Relaxed point defects in AlSiCN (Pmc21)

Each is one defect in a periodic cell, named by the atoms that it adds and removes. Nearby atoms may have rearranged, and its site needn't be the most stable one. Unless it was free, the lattice is the bulk crystal's, which may come from another functional.

N in place of one C atom (Al40C39N41Si40, charge +1), relaxed in r2SCAN+rVV10:
160
Lattice="12.3613 0 0 6.1807 5.3918 -9.9477 6.1807 10.7835 4.9738" pbc="T T T"
N 7.702 4.609 -8.118
N 10.811 4.598 -8.116
N 13.912 4.598 -8.115
N 17.02 4.609 -8.118
C 9.241 7.1 -8.001
C 12.361 7.091 -7.993
C 15.48 7.1 -8.001
N 18.541 7.06 -8.005
Si 10.809 6.274 -7.454
Si 13.913 6.274 -7.454
Al 9.28 9.012 -7.482
Al 12.362 9.004 -7.484
Al 15.443 9.012 -7.482
Al 18.542 9.008 -7.506
Si 7.738 6.254 -7.449
Si 16.984 6.254 -7.449
N 7.701 6.209 -5.653
N 17.022 6.209 -5.653
N 10.811 6.204 -5.633
N 13.911 6.204 -5.633
N 10.815 11.589 -5.629
N 13.908 11.589 -5.629
N 17.001 11.585 -5.628
N 20.084 11.584 -5.628
C 6.181 3.695 -5.506
C 9.268 3.707 -5.505
C 12.362 3.706 -5.502
C 15.456 3.707 -5.505
C 9.273 9.092 -5.505
C 12.362 9.095 -5.504
C 15.451 9.092 -5.505
C 18.543 9.067 -5.536
C 12.362 14.48 -5.505
C 15.452 14.483 -5.5
C 18.543 14.484 -5.502
C 21.633 14.483 -5.5
Si 4.641 4.514 -4.968
Si 7.721 4.514 -4.968
Si 10.816 4.522 -4.966
Si 13.907 4.522 -4.966
Al 6.181 7.185 -4.959
Al 9.272 7.185 -4.999
Al 12.361 7.185 -5
Al 15.451 7.185 -4.999
Si 10.818 9.911 -4.963
Si 13.906 9.911 -4.963
Si 16.997 9.906 -4.971
Si 20.088 9.906 -4.971
Al 12.362 12.564 -5.002
Al 15.453 12.567 -4.999
Al 18.542 12.571 -4.996
Al 21.632 12.566 -4.999
Si 13.906 15.293 -4.976
Si 16.998 15.302 -4.966
Si 20.087 15.302 -4.966
Si 23.179 15.293 -4.976
N 4.638 4.592 -3.148
N 7.723 4.592 -3.148
N 10.82 4.587 -3.138
N 13.903 4.587 -3.138
N 7.72 9.979 -3.149
N 10.815 9.98 -3.141
N 13.908 9.98 -3.141
N 17.003 9.98 -3.149
C 3.088 1.697 -3.014
C 6.18 1.694 -3.016
C 9.272 1.697 -3.014
C 12.361 1.697 -3.009
C 6.18 7.09 -3.003
C 9.269 7.085 -3.022
C 12.36 7.087 -3.019
C 15.452 7.085 -3.022
C 12.36 12.474 -3.019
C 15.449 12.482 -3.017
C 18.541 12.485 -3.016
C 21.633 12.482 -3.017
Al 6.181 3.607 -2.513
Al 9.271 3.611 -2.517
Al 12.362 3.605 -2.506
Al 15.453 3.611 -2.517
Si 7.728 6.268 -2.475
Si 10.817 6.269 -2.481
Si 13.905 6.269 -2.481
Si 16.993 6.268 -2.475
Al 9.27 9 -2.513
Al 12.362 9 -2.511
Al 15.454 9 -2.513
Al 18.542 9.005 -2.498
Si 10.814 11.658 -2.477
Si 13.908 11.659 -2.477
Si 16.998 11.664 -2.481
Si 20.085 11.664 -2.481
Al 12.361 14.372 -2.508
Al 15.453 14.392 -2.513
Al 18.542 14.396 -2.511
Al 21.631 14.392 -2.514
N 4.636 0.806 -0.655
N 7.726 0.806 -0.655
N 4.635 6.198 -0.656
N 7.726 6.198 -0.656
N 10.818 6.193 -0.656
N 13.905 6.193 -0.656
N 10.815 11.588 -0.654
N 13.907 11.588 -0.654
N 16.997 11.591 -0.654
N 20.087 11.591 -0.654
N 1.54 0.807 -0.641
N 10.821 0.807 -0.64
C 3.094 3.702 -0.533
C 6.182 3.702 -0.533
C 9.269 3.702 -0.533
C 12.362 3.682 -0.495
C 9.271 9.089 -0.53
C 12.362 9.09 -0.528
C 15.453 9.089 -0.53
C 18.543 9.093 -0.522
Al 12.361 1.774 -0.064
Al 3.097 1.792 -0.042
Al 6.181 1.79 -0.03
Al 9.264 1.792 -0.042
Si 4.639 4.52 0.008
Si 7.724 4.52 0.008
Si 10.808 4.519 0.007
Si 13.916 4.519 0.007
Al 6.181 7.178 -0.022
Al 9.271 7.177 -0.024
Al 12.361 7.179 -0.026
Al 15.451 7.177 -0.024
Si 7.727 9.91 0.009
Si 10.816 9.907 0.009
Si 13.907 9.907 0.009
Si 16.996 9.91 0.009
Al 9.271 12.57 -0.027
Al 12.361 12.562 -0.023
Al 15.451 12.57 -0.027
Al 18.542 12.574 -0.026
N 4.637 4.589 1.831
N 7.725 4.589 1.831
N 10.819 4.575 1.832
N 13.904 4.575 1.832
N 7.727 9.982 1.837
N 10.815 9.979 1.834
N 13.907 9.979 1.834
N 16.995 9.982 1.837
C 6.18 7.085 1.959
C 9.274 7.081 1.957
C 12.361 7.081 1.956
C 15.447 7.081 1.957
Si 4.635 6.27 2.496
Si 7.726 6.27 2.496
Si 10.819 6.269 2.498
Si 13.904 6.269 2.498
Al 6.181 8.997 2.456
Al 9.272 8.996 2.461
Al 12.361 8.998 2.461
Al 15.45 8.996 2.461
Si 7.726 11.66 2.491
Si 10.816 11.659 2.493
Si 13.906 11.659 2.493
Si 16.996 11.66 2.491

Si in place of one Al atom (Al39C40N40Si41, charge +1), relaxed in r2SCAN+rVV10:
160
Lattice="12.3613 0 0 6.1807 5.3918 -9.9477 6.1807 10.7835 4.9738" pbc="T T T"
N 7.721 4.589 -8.114
N 10.814 4.589 -8.118
N 13.908 4.589 -8.118
N 17 4.589 -8.114
C 18.541 7.083 -8.082
C 9.27 7.086 -7.998
C 12.36 7.087 -7.993
C 15.451 7.086 -7.998
Si 7.74 6.262 -7.461
Si 10.819 6.267 -7.454
Si 13.903 6.267 -7.454
Si 16.982 6.262 -7.461
Al 9.276 9 -7.482
Al 12.362 9 -7.486
Al 15.447 9 -7.482
Al 18.542 9.01 -7.485
N 7.711 6.205 -5.647
N 10.814 6.198 -5.632
N 13.908 6.198 -5.632
N 17.012 6.205 -5.647
N 10.816 11.591 -5.632
N 13.908 11.591 -5.632
N 16.997 11.592 -5.631
N 20.088 11.592 -5.632
C 6.181 3.695 -5.503
C 9.269 3.701 -5.503
C 12.362 3.7 -5.509
C 15.454 3.701 -5.503
C 9.272 9.09 -5.506
C 12.362 9.094 -5.505
C 15.452 9.09 -5.505
C 18.543 9.082 -5.516
C 12.362 14.483 -5.507
C 15.439 14.511 -5.511
C 18.543 14.488 -5.503
C 21.646 14.511 -5.511
Si 4.64 4.517 -4.971
Si 7.722 4.517 -4.971
Si 10.817 4.517 -4.972
Si 13.906 4.517 -4.972
Al 6.181 7.182 -4.976
Al 9.271 7.18 -5.001
Al 12.361 7.182 -5.002
Al 15.452 7.18 -5.001
Si 10.817 9.911 -4.965
Si 13.907 9.911 -4.965
Si 16.995 9.91 -4.97
Si 20.091 9.91 -4.97
Al 12.362 12.563 -5.002
Al 15.448 12.579 -5.006
Al 18.542 12.572 -4.999
Al 21.637 12.579 -5.006
Si 13.892 15.296 -4.955
Si 16.996 15.307 -4.966
Si 20.088 15.307 -4.966
Si 23.193 15.296 -4.955
C 12.36 1.698 -3.052
N 4.637 4.59 -3.147
N 7.725 4.59 -3.147
N 10.82 4.582 -3.142
N 13.903 4.582 -3.142
N 7.725 9.975 -3.148
N 10.815 9.979 -3.142
N 13.908 9.979 -3.142
N 16.998 9.975 -3.148
C 3.084 1.692 -3.009
C 6.18 1.692 -3.017
C 9.275 1.692 -3.009
C 6.18 7.085 -3.01
C 9.272 7.079 -3.017
C 12.36 7.085 -3.021
C 15.448 7.079 -3.017
C 12.36 12.477 -3.019
C 15.45 12.481 -3.024
C 18.541 12.477 -3.017
C 21.633 12.481 -3.024
Al 6.181 3.606 -2.517
Al 9.269 3.609 -2.521
Al 12.362 3.594 -2.545
Al 15.455 3.609 -2.52
Si 7.726 6.266 -2.477
Si 10.82 6.262 -2.485
Si 13.901 6.262 -2.485
Si 16.995 6.266 -2.477
Al 9.272 8.995 -2.514
Al 12.362 8.998 -2.515
Al 15.452 8.996 -2.514
Al 18.543 8.999 -2.508
Si 10.815 11.659 -2.482
Si 13.907 11.659 -2.482
Si 16.994 11.657 -2.489
Si 20.089 11.657 -2.489
Al 12.361 14.38 -2.503
Al 15.456 14.386 -2.511
Al 18.542 14.39 -2.517
Al 21.627 14.386 -2.511
N 4.629 0.81 -0.655
N 7.732 0.81 -0.655
N 4.633 6.193 -0.655
N 7.728 6.193 -0.655
N 10.834 6.164 -0.659
N 13.889 6.164 -0.658
N 10.814 11.586 -0.656
N 13.908 11.586 -0.656
N 16.992 11.585 -0.664
N 20.093 11.585 -0.664
N 1.46 0.861 -0.627
N 10.902 0.861 -0.627
C 12.362 3.589 -0.518
C 3.096 3.695 -0.536
C 6.182 3.702 -0.534
C 9.267 3.695 -0.536
C 9.273 9.083 -0.529
C 12.362 9.084 -0.532
C 15.451 9.083 -0.529
C 18.543 9.09 -0.528
Al 18.542 12.566 -0.058
Al 3.097 1.797 -0.027
Al 6.181 1.793 -0.027
Al 9.264 1.797 -0.026
Si 12.362 1.781 -0.003
Si 4.64 4.518 0.009
Si 7.723 4.518 0.009
Si 10.803 4.496 0.012
Si 13.92 4.496 0.012
Al 6.181 7.177 -0.027
Al 9.277 7.167 -0.027
Al 12.361 7.173 -0.026
Al 15.446 7.167 -0.028
Si 7.727 9.906 0.004
Si 10.818 9.905 0.005
Si 13.905 9.905 0.005
Si 16.996 9.906 0.004
Al 9.271 12.567 -0.028
Al 12.361 12.563 -0.026
Al 15.451 12.567 -0.028
N 4.634 4.587 1.831
N 7.727 4.587 1.831
N 10.819 4.582 1.826
N 13.903 4.582 1.826
N 7.722 9.987 1.836
N 10.816 9.981 1.83
N 13.906 9.981 1.83
N 17 9.986 1.836
C 6.18 7.086 1.955
C 9.272 7.087 1.956
C 12.361 7.084 1.954
C 15.449 7.087 1.956
Si 4.635 6.269 2.493
Si 7.726 6.269 2.493
Si 10.816 6.272 2.493
Si 13.906 6.272 2.493
Al 6.181 8.996 2.454
Al 9.271 9.003 2.453
Al 12.361 8.999 2.459
Al 15.452 9.003 2.453
Si 7.711 11.671 2.468
Si 10.816 11.657 2.493
Si 13.906 11.657 2.493
Si 17.011 11.671 2.468

Al in place of one Si atom (Al41C40N40Si39, charge -1), relaxed in r2SCAN+rVV10:
160
Lattice="12.3613 0 0 6.1807 5.3918 -9.9477 6.1807 10.7835 4.9738" pbc="T T T"
N 7.725 4.584 -8.12
N 10.817 4.584 -8.12
N 13.906 4.586 -8.12
N 16.995 4.584 -8.12
C 9.27 7.079 -7.988
C 12.36 7.084 -7.994
C 15.451 7.084 -7.994
C 18.541 7.079 -7.988
Si 7.725 6.267 -7.455
Si 10.813 6.267 -7.457
Si 13.906 6.267 -7.457
Si 16.999 6.267 -7.457
Al 9.265 9.001 -7.486
Al 12.359 9 -7.491
Al 15.454 9 -7.491
Al 18.549 9.001 -7.485
N 7.726 6.195 -5.628
N 10.816 6.194 -5.635
N 13.907 6.197 -5.634
N 16.997 6.194 -5.634
N 10.816 11.586 -5.628
N 13.907 11.588 -5.629
N 16.998 11.586 -5.629
N 20.088 11.592 -5.611
C 6.182 3.699 -5.51
C 9.271 3.699 -5.51
C 12.364 3.701 -5.508
C 15.451 3.701 -5.508
C 9.279 9.083 -5.491
C 12.364 9.091 -5.507
C 15.451 9.091 -5.508
C 18.536 9.084 -5.491
C 12.361 14.478 -5.506
C 15.453 14.478 -5.506
C 18.545 14.475 -5.506
C 21.631 14.475 -5.506
Si 4.636 4.517 -4.967
Si 7.726 4.517 -4.966
Si 10.817 4.517 -4.967
Si 13.907 4.52 -4.955
Al 6.179 7.175 -4.999
Al 9.273 7.175 -4.999
Al 12.359 7.177 -5.006
Al 15.454 7.177 -5.006
Si 10.818 9.905 -4.965
Si 13.907 9.906 -4.969
Si 16.997 9.905 -4.965
Si 20.088 9.904 -4.969
Al 12.361 12.566 -5.003
Al 15.453 12.566 -5.003
Al 18.545 12.565 -5
Al 21.631 12.565 -5
Si 13.907 15.301 -4.971
Si 17 15.295 -4.971
Si 20.087 15.297 -4.97
Si 23.174 15.295 -4.971
N 4.64 4.589 -3.151
N 10.812 4.589 -3.151
N 7.726 4.586 -3.144
N 13.907 4.591 -3.137
N 7.726 9.98 -3.14
N 10.819 9.983 -3.139
N 13.907 9.979 -3.143
N 16.995 9.983 -3.139
C 3.088 1.684 -3.031
C 6.179 1.694 -3.017
C 9.271 1.695 -3.017
C 12.361 1.684 -3.031
C 6.182 7.084 -3.017
C 9.268 7.084 -3.017
C 12.353 7.09 -3.035
C 15.459 7.09 -3.036
C 12.361 12.477 -3.02
C 15.45 12.477 -3.02
C 18.54 12.479 -3.017
C 21.633 12.479 -3.017
Al 3.098 3.6 -2.495
Al 6.179 3.61 -2.504
Al 9.273 3.61 -2.504
Al 12.354 3.6 -2.495
Si 7.725 6.267 -2.477
Si 10.817 6.267 -2.481
Si 13.906 6.286 -2.472
Si 16.994 6.267 -2.481
Al 9.272 8.996 -2.517
Al 12.36 8.994 -2.512
Al 15.454 8.994 -2.512
Al 18.542 8.996 -2.518
Si 10.816 11.661 -2.479
Si 13.906 11.659 -2.48
Si 16.996 11.661 -2.479
Si 20.087 11.66 -2.482
Al 12.361 14.39 -2.517
Al 15.451 14.391 -2.517
Al 18.543 14.391 -2.513
Al 21.631 14.391 -2.513
N 1.545 0.8 -0.66
N 4.642 0.79 -0.659
N 7.726 0.801 -0.657
N 10.809 0.79 -0.659
N 4.638 6.195 -0.659
N 7.726 6.202 -0.653
N 10.814 6.195 -0.659
N 13.907 6.284 -0.695
N 10.816 11.593 -0.656
N 13.906 11.592 -0.656
N 16.997 11.594 -0.656
N 20.087 11.587 -0.66
C 3.173 3.646 -0.555
C 12.281 3.646 -0.554
C 6.203 3.703 -0.526
C 9.251 3.703 -0.526
C 9.273 9.091 -0.532
C 12.358 9.097 -0.53
C 15.457 9.098 -0.53
C 18.542 9.091 -0.532
Al 3.1 1.789 -0.029
Al 6.179 1.791 -0.031
Al 9.273 1.791 -0.032
Al 12.351 1.789 -0.028
Si 4.64 4.497 -0.002
Si 7.727 4.521 0.01
Si 10.813 4.497 -0.002
Al 13.907 4.517 0.013
Al 6.175 7.175 -0.029
Al 9.277 7.174 -0.029
Al 12.373 7.173 -0.032
Al 15.441 7.174 -0.032
Si 7.726 9.907 0.004
Si 10.816 9.912 0.005
Si 13.907 9.908 0.005
Si 16.997 9.912 0.005
Al 9.269 12.572 -0.029
Al 12.36 12.573 -0.025
Al 15.452 12.573 -0.025
Al 18.544 12.572 -0.029
N 4.641 4.585 1.834
N 7.726 4.59 1.835
N 10.811 4.585 1.835
N 7.725 9.973 1.829
N 10.817 9.975 1.829
N 13.906 9.978 1.831
N 16.996 9.975 1.829
N 13.907 4.579 1.932
C 6.181 7.085 1.955
C 9.27 7.085 1.955
C 12.363 7.081 1.959
C 15.45 7.081 1.959
Si 13.906 6.245 2.506
Si 4.634 6.262 2.489
Si 7.726 6.268 2.493
Si 10.818 6.262 2.489
Al 6.18 8.995 2.459
Al 9.271 8.995 2.459
Al 12.362 8.989 2.457
Al 15.45 8.989 2.457
Si 7.725 11.659 2.49
Si 10.813 11.656 2.493
Si 13.906 11.658 2.494
Si 16.998 11.656 2.493

C in place of one N atom (Al40C41N39Si40, charge -1), relaxed in r2SCAN+rVV10:
160
Lattice="12.3613 0 0 6.1807 5.3918 -9.9477 6.1807 10.7835 4.9738" pbc="T T T"
N 7.725 4.588 -8.123
N 10.819 4.582 -8.12
N 13.906 4.588 -8.119
N 16.992 4.582 -8.12
C 9.282 7.07 -7.992
C 12.362 7.085 -7.996
C 15.449 7.085 -7.996
C 18.529 7.07 -7.992
Si 7.725 6.276 -7.461
Si 10.817 6.263 -7.458
Si 13.906 6.269 -7.459
Si 16.995 6.263 -7.458
Al 9.264 8.998 -7.472
Al 12.359 9.003 -7.491
Al 15.454 9.003 -7.491
Al 18.549 8.998 -7.472
N 7.726 6.198 -5.631
N 10.818 6.194 -5.634
N 13.906 6.197 -5.637
N 16.995 6.194 -5.634
N 10.816 11.587 -5.63
N 13.907 11.589 -5.632
N 16.998 11.587 -5.63
N 20.087 11.605 -5.604
C 6.182 3.701 -5.513
C 9.271 3.701 -5.513
C 12.362 3.7 -5.513
C 15.452 3.7 -5.513
C 9.285 9.08 -5.473
C 12.365 9.09 -5.507
C 15.45 9.09 -5.507
C 18.53 9.08 -5.473
C 12.361 14.483 -5.508
C 15.453 14.483 -5.509
C 18.543 14.49 -5.502
C 21.632 14.49 -5.502
Si 4.636 4.518 -4.972
Si 7.726 4.52 -4.971
Si 10.817 4.518 -4.972
Si 13.907 4.519 -4.972
Al 6.178 7.177 -4.997
Al 9.273 7.177 -4.997
Al 12.36 7.179 -5.006
Al 15.452 7.179 -5.006
Si 10.819 9.906 -4.964
Si 13.907 9.908 -4.97
Si 16.996 9.906 -4.964
Si 20.088 9.913 -4.982
Al 12.359 12.568 -5.007
Al 15.455 12.568 -5.008
Al 18.546 12.571 -5.006
Al 21.629 12.571 -5.006
Si 13.907 15.306 -4.973
Si 16.997 15.304 -4.971
Si 20.087 15.306 -4.97
Si 23.178 15.304 -4.97
N 4.637 4.59 -3.153
N 10.814 4.59 -3.153
N 13.907 4.592 -3.155
N 7.726 4.587 -3.146
N 7.726 9.98 -3.143
N 10.823 9.984 -3.138
N 13.907 9.98 -3.145
N 16.991 9.983 -3.138
C 3.087 1.692 -3.035
C 6.178 1.699 -3.023
C 9.271 1.699 -3.023
C 12.362 1.692 -3.035
C 6.18 7.08 -3.014
C 9.269 7.08 -3.014
C 12.358 7.088 -3.029
C 15.453 7.088 -3.029
C 12.362 12.48 -3.023
C 15.45 12.48 -3.023
C 18.539 12.478 -3.018
C 21.633 12.478 -3.018
Al 6.179 3.61 -2.514
Al 9.274 3.611 -2.514
Al 12.361 3.606 -2.526
Al 15.453 3.606 -2.526
Si 7.725 6.266 -2.477
Si 10.818 6.268 -2.479
Si 13.906 6.272 -2.482
Si 16.993 6.268 -2.479
Al 9.272 8.998 -2.525
Al 12.363 8.997 -2.513
Al 15.451 8.997 -2.513
Al 18.543 8.998 -2.525
Si 10.818 11.661 -2.483
Si 13.906 11.661 -2.485
Si 16.994 11.661 -2.483
Si 20.087 11.656 -2.487
Al 12.362 14.393 -2.521
Al 15.45 14.393 -2.521
Al 18.542 14.389 -2.52
Al 21.631 14.389 -2.52
N 1.545 0.808 -0.663
N 4.633 0.807 -0.662
N 7.726 0.811 -0.66
N 10.818 0.807 -0.662
N 4.631 6.196 -0.657
N 7.726 6.197 -0.653
N 10.821 6.196 -0.657
N 13.907 6.205 -0.68
N 10.819 11.592 -0.66
N 13.906 11.592 -0.66
N 16.994 11.592 -0.66
N 20.087 11.588 -0.663
C 3.1 3.694 -0.57
C 12.354 3.693 -0.57
C 6.183 3.701 -0.535
C 9.27 3.701 -0.535
C 9.274 9.09 -0.535
C 12.363 9.09 -0.533
C 15.451 9.09 -0.533
C 18.541 9.09 -0.535
Al 3.09 1.801 -0.025
Al 6.177 1.791 -0.031
Al 9.274 1.791 -0.031
Al 12.361 1.801 -0.025
Si 4.625 4.51 0.006
Si 7.726 4.516 0.007
Si 10.828 4.51 0.006
Si 13.907 4.51 0.033
Al 6.175 7.175 -0.028
Al 9.277 7.175 -0.028
Al 12.372 7.171 -0.013
Al 15.441 7.171 -0.013
Si 7.726 9.907 -0.001
Si 10.819 9.909 0.002
Si 13.907 9.909 0.004
Si 16.995 9.909 0.002
Al 9.27 12.569 -0.037
Al 12.361 12.573 -0.031
Al 15.451 12.573 -0.031
Al 18.543 12.569 -0.037
N 4.653 4.588 1.829
N 7.726 4.588 1.83
N 10.799 4.588 1.829
C 13.907 4.573 1.847
N 7.725 9.98 1.825
N 10.813 9.988 1.826
N 13.906 9.989 1.829
N 16.999 9.988 1.826
C 6.181 7.088 1.955
C 9.269 7.088 1.955
C 12.352 7.121 1.968
C 15.46 7.121 1.968
Si 4.627 6.269 2.486
Si 7.726 6.269 2.489
Si 10.825 6.269 2.486
Si 13.906 6.251 2.492
Al 6.179 8.998 2.456
Al 9.272 8.998 2.455
Al 12.358 9.008 2.462
Al 15.454 9.008 2.462
Si 7.725 11.663 2.486
Si 10.812 11.665 2.487
Si 13.906 11.666 2.49
Si 17 11.665 2.487
